Relaxed surfaces of Tb2Co2In (Cmmm)

Miller indices refer to the conventional cell with roughly a = 3.8 Å, b = 13.9 Å, c = 3.9 Å. A slab's termination, or an adsorbate's site, needn't be the most stable one. Unless it was free, the lattice is the bulk crystal's, which may come from another functional.

A (010) slab (8 Co, 4 In and 8 Tb atoms), relaxed in r2SCAN with the first 6 atoms held:
20
Lattice="3.8133 0 0 0 7.9033 0 0 0 27.433" pbc="T T F"
In 0 1.976 12.765
In 0 5.928 12.765
Tb 1.907 0 14.668
Tb 1.907 3.952 14.668
Co 0 1.976 15.686
Co 0 5.928 15.686
Tb 0 0 7.765
Tb 0 3.952 7.765
Co 1.907 1.976 8.74
Co 1.907 5.928 8.74
Co 0 1.976 9.832
Co 0 5.928 9.832
Tb 1.907 0 10.883
Tb 1.907 3.952 10.883
Co 1.907 1.976 16.806
Co 1.907 5.928 16.806
Tb 0 0 17.853
Tb 0 3.952 17.853
In 1.907 1.976 19.624
In 1.907 5.928 19.624

A (010) slab (16 Co, 8 In and 16 Tb atoms), relaxed in r2SCAN:
40
Lattice="3.8133 0 0 0 15.8067 0 0 0 29.3367" pbc="T T F"
In 1.907 10.156 7.854
In 1.907 13.555 7.853
Tb 0 3.952 9.646
Tb 0 7.92 9.563
Tb 0 15.79 9.563
Tb 0 11.855 9.708
Co 1.907 1.978 10.623
Co 1.907 5.925 10.623
Co 1.907 9.804 10.647
Co 1.907 13.905 10.647
Co 0 1.986 11.718
Co 0 5.918 11.718
Co 0 9.847 11.762
Co 0 13.863 11.763
Tb 1.907 0.028 12.771
Tb 1.907 3.952 12.753
Tb 1.907 7.876 12.771
Tb 1.907 11.855 12.791
In 0 1.971 14.665
In 0 5.933 14.666
In 0 9.874 14.671
In 0 13.836 14.671
Tb 1.907 3.952 16.546
Tb 1.907 7.932 16.566
Tb 1.907 11.855 16.583
Tb 1.907 15.779 16.565
Co 0 1.943 17.574
Co 0 5.96 17.574
Co 0 9.89 17.619
Co 0 13.822 17.619
Co 1.907 1.901 18.69
Co 1.907 6.002 18.69
Co 1.907 9.881 18.714
Co 1.907 13.829 18.713
Tb 0 3.951 19.629
Tb 0 11.855 19.69
Tb 0 0.016 19.773
Tb 0 7.887 19.774
In 1.907 2.253 21.483
In 1.907 5.651 21.484

A (041) slab (8 Co, 4 In and 8 Tb atoms), relaxed in r2SCAN:
20
Lattice="3.8133 0 0 1.9067 10.5433 0 0 0 24.0787" pbc="T T F"
Co 1.907 6.449 7.688
Tb 1.907 9.179 8.091
In 1.907 1.354 8.251
Tb 3.813 4.147 8.253
Co 3.813 7.14 8.612
Co 1.907 3.353 10.205
Tb 1.907 6.314 10.56
In 3.813 9.031 10.733
Tb 3.813 1.224 10.924
Co 3.813 4.124 11.047
Co 1.907 0.493 13.03
Tb 1.907 3.394 13.152
In 3.813 6.13 13.345
Tb 1.907 8.848 13.518
Co 3.813 1.266 13.871
Co 3.813 8.021 15.466
Tb 1.907 0.473 15.823
In 3.813 3.266 15.825
Tb 1.907 5.983 15.987
Co 1.907 8.715 16.39

A (061) slab (24 Co, 12 In and 24 Tb atoms), relaxed in r2SCAN:
60
Lattice="3.8133 0 0 0 27.5128 0 0 0 28.3872" pbc="T T F"
Co 0 20.479 7.731
Tb 1.907 18.211 7.971
Tb 0 23.079 8.696
Co 1.907 20.951 8.774
In 0 11.957 9.334
In 1.907 25.702 9.325
Co 1.907 3.271 9.726
Co 0 16.977 9.725
Tb 1.907 14.733 9.781
Tb 0 0.898 9.877
Tb 1.907 5.885 10.617
Tb 0 19.771 10.582
Co 1.907 17.525 10.666
Co 0 3.782 10.752
In 0 8.631 11.133
In 1.907 22.397 11.241
Co 0 13.539 11.608
Co 1.907 27.272 11.662
Tb 1.907 11.245 11.785
Tb 0 25.045 11.926
Tb 1.907 2.573 12.514
Tb 0 16.326 12.548
Co 1.907 14.096 12.588
Co 0 0.328 12.653
In 0 5.184 13.189
In 1.907 19.003 13.218
Co 0 10.082 13.644
Tb 1.907 7.866 13.795
Co 1.907 23.891 13.801
Tb 0 21.673 13.888
Tb 0 12.92 14.498
Co 1.907 10.702 14.584
Tb 1.907 26.727 14.59
Co 0 24.511 14.741
In 0 1.895 15.198
In 1.907 15.59 15.167
Co 0 6.752 15.733
Tb 0 18.267 15.838
Co 1.907 20.497 15.798
Tb 1.907 4.507 15.872
Tb 0 9.548 16.459
Tb 1.907 23.348 16.6
Co 1.907 7.32 16.723
Co 0 21.054 16.778
In 1.907 12.196 17.145
In 0 25.962 17.252
Co 0 3.298 17.634
Co 1.907 17.068 17.72
Tb 1.907 1.195 17.769
Tb 0 14.822 17.803
Tb 0 6.182 18.509
Tb 1.907 19.86 18.605
Co 1.907 3.809 18.66
Co 0 17.617 18.661
In 1.907 8.891 19.06
In 0 22.637 19.052
Co 1.907 13.641 19.611
Tb 0 11.513 19.689
Tb 1.907 16.382 20.415
Co 0 14.113 20.655

A (111) slab (16 Co, 8 In and 16 Tb atoms), relaxed in r2SCAN:
40
Lattice="7.2341 0 0 2.0101 10.7976 0 0 0 24.5844" pbc="T T F"
Co 5.058 3.209 7.782
Co 6.063 8.608 7.782
Tb 5.399 0.362 8.077
Tb 6.404 5.761 8.077
In 0.567 2.69 8.22
In 1.572 8.089 8.22
Tb 2.832 5.078 8.67
Tb 3.837 10.477 8.67
Co 3.305 2.221 8.8
Co 4.311 7.62 8.8
Co 3.898 0.724 10.357
Co 4.903 6.123 10.357
Tb 5.39 3.228 10.552
Tb 6.395 8.627 10.552
In 6.723 0.223 11
In 7.728 5.622 11
Tb 1.846 2.574 11.313
Tb 2.851 7.973 11.313
Co 3.316 5.075 11.512
Co 4.321 10.474 11.512
Co 3.918 3.602 13.072
Co 4.923 9.001 13.072
Tb 4.383 0.705 13.272
Tb 5.388 6.104 13.272
In 6.74 3.055 13.584
In 7.745 8.454 13.584
Tb 0.839 0.05 14.032
Tb 1.844 5.449 14.032
Co 2.331 2.555 14.227
Co 3.336 7.953 14.227
Co 2.924 1.058 15.785
Co 3.929 6.456 15.785
Tb 4.403 3.599 15.914
Tb 5.408 8.998 15.914
In 5.662 0.588 16.364
In 6.667 5.987 16.364
Tb 0.83 2.917 16.507
Tb 1.835 8.315 16.507
Co 1.171 0.069 16.803
Co 2.176 5.468 16.803
